Relaxed structures: amorphous SiO2/HfO2 with an oxide layer of 75% Ba and 25% Pr

Each slab has the added oxide between SiO2 below and HfO2 above. Learned potentials melted, quenched and relaxed it. DFT then relaxed only its middle, for up to 12 steps.

A slab (Ba6Hf24O105Pr2Si24), relaxed in r2SCAN:
161
Lattice="10.5 0 0 0 10.5 0 0 0 30" pbc="T T F"
O 6.88 1.986 5.471
O 9.453 3.037 5.461
O 0.9 5.006 5.565
O 8.8 5.603 5.686
O 7.811 8.13 5.706
O 8.746 0.333 5.844
O 3.539 5.602 5.862
Si 8.409 1.913 6.047
O 6.226 5.941 5.965
O 4.389 0.881 6.124
Si 9.922 4.499 6.081
O 1.839 7.519 6.075
O 4.967 3.49 6.17
Si 2.026 5.938 6.328
Si 7.684 6.596 6.308
Si 5.539 1.998 6.394
O 10.185 8.838 6.394
O 2.057 10.131 6.376
Si 4.941 5.082 6.481
Si 8.664 9.329 6.455
Si 1.22 8.806 6.818
Si 3.386 0.126 7.165
O 8.416 2.32 7.618
O 10.035 4.465 7.71
O 5.978 1.661 7.94
O 1.813 5.718 7.929
O 7.998 6.759 7.922
O 3.985 9.291 7.851
O 8.048 9.364 7.975
O 4.933 5.23 8.084
O 3.024 1.074 8.409
O 1.264 8.725 8.439
O 1.68 3.224 8.507
Si 0.859 4.606 8.624
O 5.887 7.891 8.633
Si 7.259 2.281 8.734
Si 7.469 8.053 8.774
Si 4.512 8.521 9.152
Si 2.748 2.33 9.325
O 6.733 3.715 9.286
Si 5.202 4.371 9.454
O 4.067 3.227 9.606
O 9.654 7.607 9.582
Si 0.269 8.696 9.723
O 3.514 7.406 9.772
O 7.863 1.358 9.924
O 10.135 10.214 9.937
O 0.51 4.905 10.173
O 4.705 9.65 10.333
O 7.412 8.364 10.371
Si 9.089 0.652 10.732
O 2.094 1.719 10.668
Ba 8.448 5.66 10.706
O 5.353 5.205 10.841
O 1.313 8.375 10.975
Si 2.675 7.524 11.155
O 9.97 1.893 11.351
Si 1.024 5.062 11.737
O 2.346 6.034 11.749
Si 1.022 2.023 11.842
Si 7.618 8.797 11.917
Si 4.64 9.549 11.947
O 8.442 10.259 11.955
O 1.446 3.573 12.251
O 3.614 8.257 12.276
Si 5.662 4.606 12.415
O 6.119 9.108 12.521
O 4.84 3.268 12.638
O 7.244 4.514 12.578
O 10.418 5.648 12.685
O 8.328 7.638 12.685
O 4.166 0.217 12.888
O 1.275 1.183 13.166
O 5.179 5.748 13.56
Pr 3.367 2.177 13.927
Ba 8.331 5.861 14.472
Ba 9.9 0.113 14.632
Ba 1.748 6.354 14.714
O 3.395 4.358 14.961
Ba 4.69 9.025 15.038
Si 4.723 5.273 15.08
O 8.685 8.393 15.523
O 4.355 1.04 15.839
O 0.083 4.976 15.766
O 9.062 2.263 15.925
O 5.982 4.68 15.928
O 4.287 6.599 15.955
O 1.682 2.04 16.125
Hf 0.11 3.221 16.549
Ba 6.608 2.219 16.805
O 6.283 9.048 16.928
O 2.386 9.569 16.859
Hf 3.017 1.121 17.266
Hf 8.478 8.773 17.348
O 10.06 10.019 17.341
Pr 5.513 5.925 18.028
O 9.949 7.484 18.071
O 3.958 2.7 18.217
Hf 1.072 9.12 18.243
O 0.149 3.907 18.399
O 1.903 7.096 18.525
O 7.496 0.036 18.609
O 6.837 4.047 18.597
O 7.254 7.524 18.686
Hf 5.765 9.278 18.795
O 1.674 0.528 18.927
Hf 0.264 5.789 18.898
O 4.345 0.173 19.017
O 4.466 7.82 19.221
O 3.904 5.256 19.759
O 9.06 5.613 20.009
Hf 4.265 3.309 20.056
Hf 2.92 7.009 20.244
O 9.248 9.054 20.238
O 8.73 2.136 20.303
Hf 7.776 3.897 20.263
Hf 8.213 0.232 20.423
Hf 2.937 0.28 20.407
Hf 8.095 7.327 20.472
O 1.965 8.969 20.519
O 6.04 2.456 20.669
O 1.232 5.803 20.652
O 6.616 9.194 20.722
O 2.839 2.197 20.825
O 6.627 5.714 20.752
O 4.662 0.396 22.272
O 9.911 0.393 22.268
O 4.661 3.893 22.272
O 9.91 3.889 22.264
O 4.661 7.394 22.271
O 9.909 7.392 22.264
O 1.942 0.392 22.463
O 7.191 0.398 22.466
O 1.941 3.895 22.459
O 7.19 3.896 22.466
O 1.94 7.393 22.464
O 7.19 7.397 22.471
Hf 0.826 2.143 22.745
Hf 0.828 5.642 22.746
Hf 0.828 9.143 22.747
Hf 6.076 2.146 22.755
Hf 6.078 5.646 22.756
Hf 6.079 9.147 22.754
Hf 3.414 0.393 23.855
Hf 8.665 0.395 23.855
Hf 3.412 3.893 23.855
Hf 8.666 3.893 23.853
Hf 3.414 7.392 23.856
Hf 8.668 7.394 23.855
O 4.712 2.143 24.232
O 9.964 2.144 24.224
O 4.712 5.645 24.23
O 9.964 5.641 24.221
O 4.712 9.143 24.227
O 9.964 9.138 24.224
O 2.269 2.146 24.271
O 7.521 2.147 24.28
O 2.269 5.643 24.276
O 7.522 5.644 24.282
O 2.27 9.144 24.277
O 7.522 9.149 24.281

A slab (Ba6Hf24O105Pr2Si24), relaxed in r2SCAN:
161
Lattice="10.5 0 0 0 10.5 0 0 0 30" pbc="T T F"
O 8.882 0.385 5.161
O 0.942 1.291 5.254
O 3.593 0.827 5.388
O 0.524 9.231 5.383
O 6.196 0.616 5.473
O 0.556 6.672 5.615
Si 10.387 0.167 5.741
O 2.601 3.229 5.896
Si 7.65 1.052 6.007
Si 2.325 1.642 5.997
O 7.774 2.646 5.954
O 9.667 4.363 6.112
O 2.803 8.039 6.12
Si 1.197 8.036 6.236
O 5.389 7.23 6.303
Si 4.857 0.524 6.372
O 7.023 5.058 6.377
Si 8.195 3.984 6.733
O 4.294 5.002 6.708
Si 0.125 5.529 6.682
Si 5.708 5.776 6.965
Si 4.173 8.086 6.981
Si 2.924 4.26 7.111
O 4.696 9.592 7.073
O 1.544 5.079 7.342
O 10.269 0.291 7.351
O 7.701 0.554 7.559
O 2.305 1.253 7.6
O 4.858 1.587 7.63
O 9.619 6.216 7.775
O 0.794 8.129 7.833
O 8.339 3.732 8.33
O 8.791 8.791 8.255
Si 8.999 10.402 8.261
Si 3.509 1.893 8.507
O 3.242 3.494 8.516
O 3.883 7.493 8.474
Si 9.894 7.629 8.512
O 5.988 5.991 8.552
Si 5.075 6.946 9.508
O 9.155 0.319 9.806
O 3.543 1.139 9.914
Si 7.916 3.645 9.968
O 10.117 7.364 10.056
O 5.863 8.229 10.12
O 6.621 2.743 10.178
O 0.959 1.409 10.329
O 9.336 2.868 10.477
Ba 0.453 5.046 10.64
O 4.59 6.024 10.744
Si 9.891 1.398 10.803
O 2.103 9.509 10.777
Si 2.266 0.641 10.891
O 8.012 4.951 10.931
O 2.672 4.31 11.608
Pr 5.247 1.732 11.68
Si 5.837 8.756 11.696
Ba 9.079 8.787 11.763
Si 3.519 5.606 11.932
O 2.468 6.931 11.86
O 6.456 10.247 11.87
Si 2.682 8.544 11.983
O 4.258 8.808 12.071
O 9.725 0.904 12.305
O 2.785 1.133 12.287
O 6.759 7.734 12.531
Pr 7.052 5.469 13.133
O 6.058 3.38 13.155
O 4.348 5.397 13.328
O 1.845 9.061 13.271
O 10.232 7.338 13.607
O 4.509 1.591 14.095
Ba 1.143 1.398 14.317
Si 0.708 8.422 14.272
Ba 7.986 0.589 14.485
Hf 4.522 3.63 14.492
O 4.873 9.408 14.576
O 10.282 9.633 14.829
O 8.427 4.974 15.12
Si 4.508 0.391 15.17
O 5.893 6.746 15.163
O 2.659 3.543 15.374
O 9.249 2.422 15.502
O 1.588 7.771 15.506
Si 5.619 8.265 15.504
O 3.101 0.379 15.953
O 7.018 9.013 15.951
O 5.591 3.611 16.114
Si 9.033 3.865 16.148
O 5.731 0.786 16.187
Ba 9.18 7.241 16.169
O 0.011 4.408 16.752
O 4.691 8.33 16.959
Hf 1.951 3.966 17.162
Hf 2.409 7.771 17.247
O 7.912 3.815 17.489
O 2.813 5.784 17.522
Hf 5.913 2.241 17.683
Ba 5.49 5.774 17.674
O 7.566 0.738 17.931
O 1.363 2.072 17.865
O 3.93 2.759 17.913
Hf 6.386 9.563 17.893
Hf 3.071 0.851 17.952
O 1.954 9.596 18.035
O 0.633 7.353 18.1
O 7.298 7.683 18.128
O 4.95 0.408 18.531
O 9.371 9.277 19.008
O 9.453 5.659 19.378
Hf 8.128 4.107 19.509
O 1.605 4.194 19.469
O 9.398 2.554 19.601
Hf 8.557 0.537 19.686
O 6.543 2.728 19.678
Hf 0.977 6.144 19.705
Hf 8.457 7.493 19.74
Hf 0.904 2.264 19.846
O 2.503 7.638 19.773
Hf 0.872 9.233 19.755
O 2.447 0.807 19.907
O 6.921 5.828 20.013
O 6.961 9.524 19.974
O 10.49 0.486 20.369
O 10.419 7.643 20.635
O 4.333 5.899 21.079
O 4.355 9.415 21.139
O 4.291 2.445 21.212
O 7.773 0.814 21.571
O 7.808 4.04 21.598
O 7.728 7.686 21.624
Hf 3.405 0.642 21.705
O 1.826 2.577 21.687
O 1.873 5.856 21.67
Hf 3.37 7.68 21.664
O 1.881 9.401 21.688
Hf 3.393 4.188 21.757
Hf 6.269 2.432 21.963
Hf 6.268 5.935 21.962
Hf 6.268 9.433 21.966
O 5.378 0.683 22.588
O 9.854 2.423 22.619
O 5.38 4.183 22.581
O 9.853 5.928 22.622
O 5.378 7.683 22.589
O 9.852 9.427 22.631
Hf 8.79 0.681 23.335
Hf 8.792 4.181 23.322
Hf 8.79 7.681 23.331
O 2.431 0.679 23.508
O 2.433 4.183 23.507
O 2.435 7.681 23.519
Hf 1.104 2.428 23.555
Hf 1.105 5.929 23.557
Hf 1.105 9.427 23.561
O 7.576 2.43 23.682
O 7.574 5.925 23.678
O 7.574 9.427 23.688
O 0.065 0.681 24.404
O 0.065 4.176 24.395
O 0.064 7.675 24.402

A slab (Ba6Hf24O105Pr2Si24), relaxed in r2SCAN:
161
Lattice="10.5 0 0 0 10.5 0 0 0 30" pbc="T T F"
O 8.595 2.858 5.354
O 0.786 3.398 5.53
O 10.207 0.818 5.618
O 5.875 2.416 5.675
O 2.65 5.409 5.692
O 3.262 2.797 5.829
O 3.583 8.041 5.902
O 1.741 9.798 5.894
Si 10.053 2.413 5.956
O 4.184 0.282 6.114
Si 2.167 3.931 6.233
Si 7.246 3.088 6.255
O 9.866 8.601 6.312
Si 4.482 1.883 6.359
Si 0.245 10.005 6.428
O 7.181 4.684 6.538
O 5.073 6.066 6.466
Si 3.532 6.531 6.506
O 7.477 7.368 6.504
Si 3.209 9.513 6.49
Si 6.567 6.095 7.041
Si 8.673 8.107 7.336
O 10.048 2.59 7.566
O 7.49 2.323 7.664
O 4.572 2.184 7.949
O 2.063 4.099 7.868
O 2.935 6.519 8.027
O 0.291 10.341 8.018
O 3.147 9.309 8.092
O 8.343 9.506 8.131
Si 8.811 2.454 8.586
O 8.938 7.068 8.605
O 6.499 6.269 8.662
Si 2.335 5.307 8.938
Si 9.527 10.202 9.028
O 9.023 1.15 9.495
Si 4.756 1.831 9.489
O 9.104 3.679 9.575
Si 3.37 9.729 9.637
O 0.821 5.376 9.714
Si 7.789 6.651 9.652
O 3.436 0.893 9.797
O 6.042 0.935 9.871
O 3.411 5.258 10.103
O 4.843 9.185 10.2
O 4.92 3.191 10.324
O 9.56 9.379 10.449
Si 9.958 4.749 10.453
O 7.336 7.839 10.625
O 2.21 9.227 10.574
O 8.669 5.755 10.69
Si 5.735 10.322 11.04
Si 3.98 4.176 11.201
Si 8.36 8.846 11.471
O 7.211 10.015 11.728
O 2.773 3.375 11.862
O 10.335 4.177 11.924
Ba 3.027 7.414 12.069
Ba 2.001 0.868 12.194
O 4.873 0.282 12.283
O 4.663 5.095 12.342
O 8.827 8.263 12.854
Si 0.097 4.653 13.502
O 1.37 5.659 13.54
Ba 6.89 6.267 13.712
O 2.299 9.226 13.811
O 3.373 1.858 14.038
Pr 3.158 4.146 14.059
O 9.275 5.209 14.194
O 4.824 8.305 14.247
Pr 6.248 10.381 14.244
O 0.674 3.27 14.367
Si 3.422 8.845 14.932
O 6.304 1.999 15.037
Ba 0.038 8.276 15.122
O 5.188 4.502 15.157
Si 3.279 1.29 15.525
O 8.121 9.929 15.523
O 3.983 10.313 15.636
O 1.673 1.191 15.822
Si 0.569 2.402 15.839
Si 5.531 3.095 15.908
O 9.582 1.816 15.973
O 2.778 7.809 15.962
O 7.183 6.683 16.342
O 4.049 2.452 16.393
Ba 8.735 4.375 16.614
O 0.891 3.423 17.034
Hf 8.665 0.357 17.174
O 6.399 3.49 17.207
Ba 4.618 6.57 17.295
O 9.932 6.937 17.469
O 10.185 9.682 17.612
Hf 8.041 7.421 17.876
O 7.417 9.264 18.117
O 7.304 1.289 18.513
O 9.886 1.536 18.827
O 1.923 1.346 18.893
O 4.694 4.575 18.896
O 9.907 4.67 18.894
O 4.708 8.655 18.91
O 4.746 1.322 19.015
Hf 5.886 2.978 19.111
O 2.002 5.212 19.144
Hf 0.562 6.537 19.108
Hf 0.782 3.107 19.168
O 7.611 6.127 19.287
O 1.659 8.206 19.324
Hf 6.029 10.208 19.328
Hf 0.734 10.254 19.308
O 7.473 3.279 20.287
Hf 3.303 1.376 20.502
Hf 8.594 1.391 20.485
Hf 3.516 4.764 20.473
Hf 8.709 4.905 20.499
Hf 3.448 8.536 20.462
O 2.211 3.139 20.621
O 2.214 10.187 20.746
O 10.11 6.473 20.834
O 10.022 10.403 20.845
O 7.27 10.479 20.775
O 9.987 3.163 20.927
O 4.156 6.657 20.871
O 4.747 3.091 20.953
O 4.678 10.163 20.977
O 3.523 1.421 22.607
O 8.773 1.427 22.601
O 3.519 4.925 22.605
O 8.768 4.926 22.602
O 3.522 8.425 22.608
O 8.771 8.418 22.604
O 0.799 1.42 22.803
O 6.05 1.421 22.794
O 0.797 4.921 22.807
O 6.046 4.921 22.795
O 0.798 8.415 22.806
O 6.048 8.422 22.796
Hf 4.933 3.17 23.085
Hf 10.184 3.17 23.088
Hf 4.932 6.671 23.084
Hf 10.182 6.668 23.094
Hf 4.932 10.171 23.089
Hf 10.186 10.168 23.088
Hf 2.27 1.418 24.192
Hf 7.52 1.421 24.184
Hf 2.271 4.919 24.193
Hf 7.517 4.92 24.186
Hf 2.27 8.417 24.195
Hf 7.517 8.42 24.186
O 1.121 3.169 24.619
O 3.563 3.17 24.558
O 6.37 3.171 24.612
O 8.811 3.173 24.557
O 1.123 6.668 24.625
O 3.566 6.671 24.561
O 6.37 6.671 24.61
O 8.811 6.67 24.566
O 1.121 10.167 24.617
O 3.563 10.173 24.564
O 6.371 10.171 24.612
O 8.811 10.174 24.555

A slab (Ba6Hf24O105Pr2Si24), relaxed in r2SCAN:
161
Lattice="10.5 0 0 0 10.5 0 0 0 30" pbc="T T F"
O 8.186 3.61 5.446
O 2.804 2.815 5.465
O 5.684 2.677 5.612
O 4.209 0.537 5.676
O 9.304 6.249 5.702
O 7.726 0.898 5.83
O 0.268 4.088 5.786
O 0.856 7.983 5.887
Si 4.201 2.12 6.038
Si 7.235 2.443 6.12
Si 9.264 4.665 6.119
O 8.827 8.846 6.129
O 6.186 9.282 6.108
O 3.549 8.567 6.195
Si 1.425 3.113 6.356
Si 9.853 7.605 6.439
Si 4.667 9.713 6.496
Si 7.643 9.903 6.521
O 0.707 1.694 6.75
Si 2.077 8.446 6.871
O 1.689 9.894 7.475
O 4.124 2.274 7.643
O 7.365 2.613 7.743
O 1.978 3.761 7.742
O 8.797 4.752 7.674
Si 0.971 0.713 8.033
O 2.145 7.383 8.104
O 10.065 7.369 8.065
O 4.688 10.034 8.085
O 7.71 10.076 8.132
Si 2.926 2.761 8.61
Si 7.881 3.848 8.661
O 10.11 0.345 8.796
O 1.993 1.491 9.04
Si 0.854 7.152 9.068
Si 8.749 10.178 9.317
O 6.803 4.712 9.501
Si 4.419 9.633 9.704
O 8.874 3.204 9.797
O 0.643 5.729 9.806
O 8.943 8.66 9.839
O 3.333 3.51 9.957
O 4.71 8.004 10.039
O 1.07 8.189 10.314
O 3.098 10.101 10.391
O 5.67 10.354 10.467
O 8.136 0.448 10.578
Si 6.579 4.789 11.12
Si 10.489 5.718 11.291
O 3.646 5.848 11.259
O 9.02 6.498 11.288
Si 8.731 8.102 11.315
Si 9.096 3.22 11.419
Si 3.73 4.211 11.378
Si 4.714 7.098 11.372
O 5.33 3.851 11.531
O 6.168 6.308 11.541
Si 6.886 10.357 11.47
O 10.345 4.231 11.78
Ba 1.821 1.294 11.921
Si 0.996 8.11 11.924
O 7.41 8.802 11.924
O 7.77 4.068 11.97
O 9.574 1.929 12.155
O 0.942 6.534 12.343
O 9.981 8.657 12.256
O 3.059 3.479 12.602
O 4.395 7.976 12.73
O 6.763 0.692 12.796
O 1.966 8.954 12.841
Si 3.453 9 13.621
O 3.757 0.08 13.729
Ba 9.148 0.115 13.73
Ba 5.275 2.266 13.853
O 0.901 1.215 14.5
O 3.168 8.507 15.154
O 8.413 1.353 15.811
Pr 2.444 0.437 15.922
O 6.99 8.909 15.899
Pr 10.411 2.753 16.014
O 2.356 3.23 15.994
Ba 2.203 6.083 16.114
Ba 8.137 6.615 16.15
O 4.529 1.829 16.477
O 4.632 4.589 16.512
Si 3.767 3.249 16.74
O 10.358 5.075 16.749
O 9.572 8.749 16.778
Hf 8.035 10.239 16.831
O 0.554 0.962 17.237
Ba 5.001 8.475 17.533
O 6.469 0.08 18.142
O 6.436 6.392 18.175
O 3.591 0.08 18.326
O 3.634 6.349 18.346
O 3.667 3.214 18.42
O 6.249 3.204 18.498
O 9.06 3.124 18.556
O 0.994 3.214 18.596
O 8.981 6.649 18.588
Hf 5.127 1.498 18.736
Hf 5.167 4.97 18.714
O 1.06 7.013 18.705
Hf 10.1 8.437 18.694
O 8.953 10.326 18.697
Hf 10.29 4.932 18.833
Hf 10.428 1.421 19.078
O 0.927 9.8 19.321
Hf 2.582 6.612 20.016
Hf 7.553 6.725 20.036
O 6.522 8.476 19.996
Hf 7.659 3.203 20.062
Hf 2.394 3.271 20.092
Hf 7.536 10.19 20.146
Hf 2.642 10.328 20.09
O 6.482 1.429 20.309
O 1.292 5.008 20.276
O 6.496 4.98 20.313
O 1.385 1.52 20.434
O 3.892 1.55 20.481
O 3.842 4.928 20.484
O 9.028 4.911 20.508
O 9.059 8.443 20.516
O 3.424 8.461 20.459
O 9.012 1.494 20.61
O 2.625 3.215 22.196
O 7.876 3.223 22.199
O 2.631 6.721 22.195
O 7.879 6.72 22.201
O 2.629 10.227 22.2
O 7.88 10.22 22.2
O 5.154 3.219 22.393
O 10.404 3.221 22.396
O 5.157 6.721 22.397
O 10.406 6.719 22.389
O 5.158 10.221 22.391
O 10.406 10.22 22.398
Hf 4.039 1.469 22.683
Hf 9.292 1.47 22.684
Hf 4.043 4.97 22.679
Hf 9.29 4.97 22.684
Hf 4.044 8.472 22.681
Hf 9.292 8.469 22.684
Hf 1.377 3.219 23.783
Hf 6.625 3.219 23.784
Hf 1.378 6.718 23.779
Hf 6.629 6.719 23.787
Hf 1.378 10.22 23.785
Hf 6.627 10.22 23.783
O 2.672 4.969 24.149
O 0.229 1.47 24.211
O 2.671 1.471 24.159
O 5.478 1.469 24.21
O 7.919 1.472 24.154
O 0.231 4.972 24.209
O 5.48 4.97 24.208
O 7.921 4.971 24.159
O 0.231 8.467 24.21
O 2.672 8.472 24.151
O 5.481 8.473 24.211
O 7.922 8.47 24.157

A slab (Ba6Hf24O105Pr2Si24), relaxed in r2SCAN:
161
Lattice="10.5 0 0 0 10.5 0 0 0 30" pbc="T T F"
O 7.322 1.73 5.444
O 6.641 9.567 5.524
O 9.236 10.458 5.553
O 7.495 7.1 5.71
O 0.609 8.67 5.669
O 7.77 4.581 5.762
O 1.306 0.767 5.913
Si 7.697 0.242 5.997
O 10.034 6.24 5.976
O 4.83 7.526 6.112
O 2.22 6.694 6.17
Si 0.179 10.134 6.207
Si 6.352 8.117 6.256
O 3.028 2.708 6.383
Si 7.357 3.101 6.351
Si 8.454 5.959 6.352
O 4.219 4.967 6.472
Si 0.727 7.261 6.47
Si 3.73 6.478 6.736
O 5.844 3.1 6.968
Si 1.938 1.7 7.085
Si 4.263 3.494 7.139
O 8.655 2.882 7.279
O 7.672 0.173 7.631
O 6.643 8.289 7.839
O 0.143 10.117 7.838
O 0.671 2.4 7.886
O 8.443 6.073 7.986
O 0.541 7.594 8.07
O 2.887 0.908 8.171
O 3.634 6.554 8.334
Si 9.725 2.888 8.467
Si 7.491 9.409 8.64
O 3.903 3.24 8.731
Si 0.024 8.908 8.918
O 10.012 4.357 9.101
O 8.924 8.87 9.223
Si 3.544 1.794 9.397
Si 9.069 5.691 9.436
O 9.044 2.067 9.721
Si 3.816 6.687 9.943
O 6.656 9.715 9.938
O 4.847 1.084 10.032
O 6.763 3.457 10.264
O 5.047 5.696 10.347
O 10.165 6.499 10.322
O 0.845 8.798 10.295
O 7.766 5.751 10.386
O 2.437 2.017 10.546
O 2.298 6.368 10.531
O 4.078 8.201 10.511
Si 5.958 0.288 10.893
Si 7.962 2.534 10.922
Si 6.423 4.938 10.926
Si 0.978 7.245 10.972
O 7.175 1.184 11.463
O 2.806 10.23 11.807
Si 3.915 9.061 11.92
Si 2.362 1.276 12.038
Ba 0.613 3.977 11.974
O 8.73 3.161 12.147
O 5.333 9.895 12.086
O 0.84 1.307 12.48
O 6.352 4.902 12.497
O 0.788 7.419 12.52
Ba 9.836 9.81 12.594
O 3.38 2.2 12.915
O 3.672 8.108 13.152
O 2.388 4.678 13.651
Ba 5.878 6.96 13.759
Si 3.054 3.275 14.167
Ba 7.408 3.304 14.688
Pr 2.068 7.296 14.79
O 8.033 7.429 14.905
O 10.406 8.942 14.856
O 1.929 2.535 15.03
O 4.425 3.547 15.033
O 0.005 6.486 15.563
Si 9.487 7.769 15.571
O 9.636 2.722 15.768
O 5.703 5.859 16.132
Ba 1.05 0.462 16.225
Pr 0.741 4.232 16.228
O 6.741 1.283 16.26
O 2.786 5.714 16.356
O 2.796 8.857 16.425
O 6.117 9.073 16.352
Hf 4.248 4.53 16.773
O 8.281 5.542 17.002
Hf 6.961 7.19 16.962
O 8.914 8.367 16.998
Si 6.377 10.485 17.087
O 2.77 3.157 17.519
Ba 8.633 2.195 18.099
Hf 3.684 9.002 18.138
O 5.059 0.277 18.184
O 5.226 7.59 18.347
O 7.454 10.261 18.34
O 5.158 3.521 18.418
O 0.002 4.108 18.463
O 10.229 0.099 18.581
O 2.514 0.254 18.651
Hf 3.669 1.967 18.828
Hf 9.088 5.597 18.786
O 10.337 7.272 18.829
O 7.675 7.169 18.969
Hf 9.07 8.949 19.049
O 2.51 8.243 19.473
O 7.775 4.413 19.596
Hf 0.939 0.462 20.15
O 2.198 2.241 20.147
O 2.195 5.389 20.09
Hf 6.353 0.196 20.216
O 7.256 1.911 20.224
Hf 6.12 3.67 20.223
Hf 0.978 3.856 20.245
Hf 6.058 7.435 20.21
Hf 1.197 7.088 20.282
O 7.585 9.092 20.534
O 4.795 1.93 20.606
O 4.94 9.099 20.632
O 10.258 2.013 20.654
O 10.147 5.494 20.735
O 5.301 5.581 20.662
O 10.437 9.105 20.676
O 0.889 0.284 22.344
O 6.138 0.284 22.333
O 0.887 3.782 22.34
O 6.136 3.787 22.333
O 0.889 7.288 22.339
O 6.137 7.284 22.331
O 3.61 0.288 22.526
O 8.863 0.285 22.533
O 3.607 3.785 22.525
O 8.861 3.786 22.533
O 3.611 7.286 22.533
O 8.86 7.288 22.528
Hf 4.726 2.037 22.812
Hf 9.978 2.036 22.825
Hf 4.724 5.535 22.815
Hf 9.974 5.538 22.819
Hf 4.727 9.037 22.813
Hf 9.979 9.035 22.824
Hf 2.145 0.285 23.924
Hf 7.39 0.284 23.919
Hf 2.14 3.784 23.923
Hf 7.388 3.785 23.919
Hf 2.14 7.285 23.924
Hf 7.387 7.285 23.918
O 0.846 2.037 24.301
O 3.29 2.035 24.342
O 6.094 2.038 24.286
O 8.535 2.035 24.346
O 0.843 5.539 24.291
O 3.285 5.531 24.343
O 6.09 5.536 24.29
O 8.533 5.538 24.343
O 0.848 9.034 24.299
O 3.291 9.038 24.342
O 6.095 9.036 24.287
O 8.537 9.033 24.346

A slab (Ba6Hf24O105Pr2Si24), relaxed in r2SCAN:
161
Lattice="10.5 0 0 0 10.5 0 0 0 30" pbc="T T F"
O 9.89 1.242 5.422
O 2.17 0.05 5.462
O 4.675 0.869 5.487
O 7.197 1.579 5.665
O 4.207 8.718 5.824
O 5.341 3.475 5.943
Si 0.76 0.581 6.115
Si 3.661 10.243 6.092
Si 5.706 1.906 6.207
O 4.379 6.017 6.201
O 2.787 3.875 6.304
Si 8.631 1.666 6.415
Si 4.265 4.461 6.656
Si 4.683 7.5 6.814
O 0.191 9.733 6.822
O 1.183 1.843 7.04
O 8.65 3.185 7.004
O 0.354 4.46 6.972
O 6.298 7.531 7.076
Si 1.56 3.396 7.251
O 8.454 5.859 7.379
Si 9.352 4.511 7.608
O 8.646 0.603 7.657
O 3.704 10.429 7.717
O 5.608 1.663 7.824
Si 7.62 7.162 7.963
O 8.622 8.437 7.96
Si 9.533 9.768 7.964
O 3.813 7.754 8.17
O 4.452 4.374 8.281
Si 4.726 0.668 8.747
O 2.054 3.38 8.797
O 9.582 4.357 9.204
O 5.7 9.89 9.244
Si 3.295 4.257 9.427
O 6.885 7.372 9.458
O 10.188 9.621 9.463
Si 3.217 7.338 9.598
O 2.817 5.78 9.718
O 1.86 8.175 9.758
O 4.034 1.406 9.909
Si 5.863 8.505 10.131
O 10.048 6.956 10.198
Si 0.378 8.391 10.338
Si 9.651 5.408 10.572
O 4.434 7.812 10.554
Ba 7.826 2.394 10.688
O 3.914 3.602 10.73
O 8.128 5.287 11.129
Si 3.988 2.087 11.486
O 0.249 4.737 11.548
O 6.397 9.01 11.571
O 2.446 1.482 11.675
O 5.364 1.094 11.862
O 0.561 8.878 11.853
O 5.508 5.244 12.112
O 10.126 1.27 12.288
O 7.742 0.426 12.458
Si 7.129 5.081 12.511
Si 6.182 10.34 12.515
O 2.672 5.113 12.632
Si 1.228 1.524 12.694
O 7.392 3.517 12.804
O 4.225 2.971 12.977
Si 1.139 4.629 12.952
Si 4.225 4.638 13.018
Si 9.075 0.539 13.387
O 1.212 2.999 13.356
Si 0.774 9.227 13.44
O 1.461 0.265 13.708
O 7.488 6.12 13.659
O 9.7 9.588 13.862
O 5.693 9.895 13.945
O 0.468 5.279 14.217
O 1.675 8.26 14.272
O 4.51 5.207 14.499
Pr 5.862 7.59 14.611
O 8.745 1.312 14.731
Ba 6.21 2.621 15.023
Ba 0.115 2.81 15.881
Ba 2.417 6.223 15.892
O 7.536 8.142 15.895
Ba 8.973 6.073 16.028
Ba 2.463 9.755 16.337
O 4.612 7.92 16.582
Pr 8.597 10.004 16.561
O 6.794 4.298 16.808
O 0.216 8.069 16.821
O 0.47 0.655 17.001
O 6.799 1.061 16.956
O 0.746 4.817 17.089
O 4.297 5.918 18.404
Hf 5.41 7.932 18.388
O 4.292 9.99 18.42
Hf 5.889 4.579 18.461
Hf 5.851 0.84 18.622
O 1.838 2.673 18.595
O 4.831 2.697 18.575
O 9.786 2.743 18.639
O 6.799 6.478 18.615
O 6.819 9.425 18.611
O 9.563 6.187 18.704
O 9.513 9.746 18.73
Hf 0.255 7.956 18.755
Hf 0.59 0.983 18.989
Hf 0.603 4.514 19.002
O 1.66 9.471 19.04
O 1.664 6.546 19.175
O 7.328 4.278 19.882
O 7.337 1.1 19.981
Hf 3.317 2.713 20.077
Hf 8.579 2.713 20.231
Hf 3.325 6.012 20.176
Hf 8.221 6.25 20.187
Hf 8.2 9.587 20.247
Hf 3.28 9.9 20.186
O 4.231 7.963 20.295
O 2.113 1.037 20.42
O 2.119 4.377 20.39
O 4.634 0.938 20.609
O 4.631 4.449 20.623
O 9.746 7.984 20.634
O 9.841 1.006 20.667
O 9.786 4.455 20.682
O 7.202 7.927 20.671
O 3.43 2.708 22.294
O 8.681 2.701 22.29
O 3.423 6.217 22.298
O 8.675 6.211 22.291
O 3.421 9.715 22.295
O 8.672 9.712 22.289
O 0.709 2.709 22.483
O 5.958 2.71 22.482
O 0.701 6.211 22.49
O 5.95 6.212 22.492
O 0.699 9.712 22.489
O 5.949 9.71 22.491
Hf 4.837 0.961 22.778
Hf 10.087 0.961 22.775
Hf 4.841 4.459 22.779
Hf 10.092 4.457 22.773
Hf 4.835 7.963 22.783
Hf 10.086 7.962 22.776
Hf 2.174 2.709 23.877
Hf 7.426 2.706 23.874
Hf 2.172 6.211 23.88
Hf 7.425 6.209 23.876
Hf 2.17 9.712 23.88
Hf 7.422 9.71 23.876
O 8.715 0.956 24.248
O 3.469 4.46 24.248
O 8.72 4.456 24.242
O 8.716 7.961 24.246
O 1.023 0.965 24.304
O 3.465 0.962 24.252
O 6.275 0.963 24.303
O 1.028 4.459 24.303
O 6.281 4.457 24.303
O 1.023 7.962 24.303
O 3.464 7.967 24.256
O 6.276 7.96 24.306
